Relaxed structures: amorphous Zr71Si29 oxide

A learned potential made each cell by melting and quenching, and DFT then relaxed it at 0 K.

A cell of the glass, with its volume free (O68Si10Zr24), relaxed in r2SCAN+rVV10:
102
Lattice="10.8989 0 0 0 10.8989 0 0 0 10.8989" pbc="T T T"
Zr 5.569 0.002 0.027
O 4.001 1.463 0.056
O 7.437 0.852 0.159
O 1.236 1.6 0.57
Zr 0.556 10.505 0.726
O 7.958 4.546 0.943
O 4.248 4.732 1.048
O 1.435 6.536 1.041
Si 2.767 1.379 1.121
Si 0.299 7.656 1.052
O 9.648 7.171 1.281
O 4.7 7.391 1.365
Zr 7.849 2.576 1.482
Zr 2.258 4.859 1.625
O 2.54 10.726 1.61
Zr 6.168 5.419 1.748
O 9.967 0.09 1.897
O 0.466 3.863 1.89
O 5.398 10.406 1.982
O 0.76 8.838 2.134
O 6.098 3.25 2.222
Zr 3.812 9.024 2.162
O 3.032 2.458 2.295
O 7.568 1.008 2.87
O 9.222 2.77 2.923
O 7.349 6.329 3.004
Zr 8.799 7.55 3.244
Si 10.757 3.244 3.26
O 2.775 7.581 3.368
Zr 4.487 3.197 3.479
O 2.662 4.677 3.597
Zr 9.521 0.668 3.694
O 5.099 5.147 3.667
O 8.153 9.401 3.698
O 0.396 1.819 3.815
O 5.137 8.84 3.81
Zr 6.376 10.68 3.83
O 10.563 7.281 3.997
O 4.869 1.166 4.152
Zr 1.148 8.594 4.326
O 2.49 10.197 4.277
O 10.538 4.336 4.447
Zr 3.61 6.173 4.572
O 10.502 9.998 4.754
Zr 3.056 0.867 5.333
O 8.015 0.335 5.448
Si 5.191 8.394 5.378
O 3.919 3.088 5.499
O 5.676 6.85 5.491
O 8.267 7.468 5.55
O 1.462 7.063 5.84
Si 9.789 4.171 5.881
O 3.685 8.123 5.88
Zr 8.878 9.405 5.897
O 6.171 9.581 5.879
O 8.181 4.396 5.967
O 10.045 2.645 6.415
O 1.565 1.44 6.506
O 3.376 5.422 6.506
Zr 7.216 6.125 6.657
O 4.081 0.095 6.81
O 6.233 2.142 6.801
Si 4.19 4.008 6.818
O 10.383 5.398 6.777
Si 0.262 6.785 6.938
O 10.306 8.194 7.024
O 5.71 4.608 7.109
Zr 6.404 0.309 7.245
Si 0.134 1.596 7.232
O 10.418 0.076 7.384
Zr 2.944 7.202 7.658
O 1.92 9.153 7.668
O 7.965 9.711 7.857
O 3.611 3.321 8.142
Zr 7.148 3.328 8.146
O 6.674 7.435 8.188
O 1.096 6.748 8.339
O 8.031 5.136 8.534
O 4.218 8.508 8.53
O 8.023 1.437 8.594
O 0.296 2.331 8.669
Zr 0.112 9.435 8.664
Zr 3.303 10.312 8.658
O 5.322 0.208 8.936
Si 7.61 8.543 8.943
O 3.988 6.048 9.302
O 8.964 7.834 9.464
O 1.553 10.651 9.626
O 6.044 3.368 9.774
Zr 4.147 4.079 9.929
Si 8.719 1.014 10.011
O 9.801 10.721 10.043
O 10.363 4.994 10.235
Zr 5.082 7.599 10.238
O 6.663 9.113 10.164
Zr 0.311 3.24 10.392
Zr 8.658 5.923 10.357
O 0.407 8.602 10.62
O 2.217 3.916 10.651
O 9.321 2.345 10.772
O 6.611 6.387 10.832
O 4.066 9.438 10.83

A cell of the glass, with its volume free (O68Si10Zr24), relaxed in r2SCAN+rVV10:
102
Lattice="10.8713 0 0 0 10.8713 0 0 0 10.8713" pbc="T T T"
O 4.178 3.097 0.078
Zr 3.693 9.124 0.247
O 3.377 0.15 0.281
Zr 9.023 3.255 0.269
O 9.274 9.726 0.276
Si 1.007 4.883 0.407
Zr 10.694 8.22 0.403
O 10.762 3.929 1.106
Zr 4.263 4.618 1.155
O 1.854 2.193 1.428
O 6.992 10.345 1.359
O 2.25 4.996 1.481
O 6.347 5.777 1.502
Si 0.858 0.82 1.569
O 0.53 10.016 1.603
Zr 8.793 0.035 1.972
O 10.326 1.523 2.106
O 3.279 8.341 2.122
O 8.279 3.958 2.2
O 0.109 7.655 2.372
O 5.1 3.718 2.63
Si 7.449 5.321 2.638
O 8.63 6.493 2.846
Zr 1.008 3.413 2.98
O 7.598 1.437 3.057
O 1.648 0.539 3.165
Zr 1.558 9.263 3.247
O 0.202 5.217 3.298
Si 10.232 6.545 3.308
O 9.006 9.445 3.257
O 6.141 7.972 3.55
O 4.849 1.063 3.721
O 2.752 3.107 3.935
Zr 4.199 7.883 3.997
Si 6.404 1.001 4.108
O 7.003 4.847 4.147
O 3.324 9.776 4.247
O 10.477 2.98 4.348
Zr 8.35 3.105 4.308
Zr 4.812 3.781 4.537
O 2.042 7.4 4.468
Zr 7.769 8.609 4.522
Zr 3.062 0.926 4.636
O 4.532 5.843 4.759
O 10.2 7.111 4.842
O 6.898 10.514 4.881
O 6.493 2.383 5.027
O 0.607 9.346 5.022
O 8.965 1.381 5.386
Si 0.743 7.773 5.413
O 4.974 8.314 5.88
O 1.357 1.235 6.013
O 3.882 2.538 6.054
O 7.586 7.121 6.061
Zr 10.581 2.488 6.319
O 8.768 3.78 6.295
Zr 5.778 6.36 6.418
O 8.776 9.276 6.36
O 5.588 4.251 6.705
O 3.357 10.77 6.713
Zr 8.164 0.26 6.792
O 0.706 4.097 6.939
O 0.895 7.381 6.964
O 6.082 0.304 7.246
Si 2.032 0.589 7.365
Si 4.392 3.312 7.371
Zr 4.897 9.43 7.516
O 9.893 1.171 7.76
O 4.348 6.816 7.783
Zr 8.47 7.877 7.925
O 9.449 6.031 8.049
O 3.418 4.366 8.103
O 1.062 10.372 8.088
Zr 8.108 4.256 8.156
O 6.512 8.52 8.233
O 7.431 2.177 8.299
O 6.864 5.918 8.293
O 2.255 1.735 8.449
O 4.85 2.301 8.542
Zr 0.387 5.171 8.473
Si 6.108 1.294 8.585
Zr 1.566 8.448 8.589
O 8.369 10.139 8.733
Si 3.603 5.817 8.79
O 2.112 6.403 8.982
O 3.505 9.118 8.952
O 9.803 3.749 9.233
O 10.472 8.603 9.169
Zr 10.131 0.101 9.449
O 5.89 0.207 9.743
O 1.521 4.051 9.984
O 8.121 7.612 10.15
O 4.474 5.779 10.192
O 7.553 4.46 10.31
Zr 6.582 6.372 10.316
Zr 2.678 1.912 10.409
Zr 7.155 9.597 10.442
O 0.743 0.808 10.7
O 8.861 1.346 10.711
O 1.73 8.495 10.673
O 0.156 6.185 10.77
O 5.568 8.267 10.831
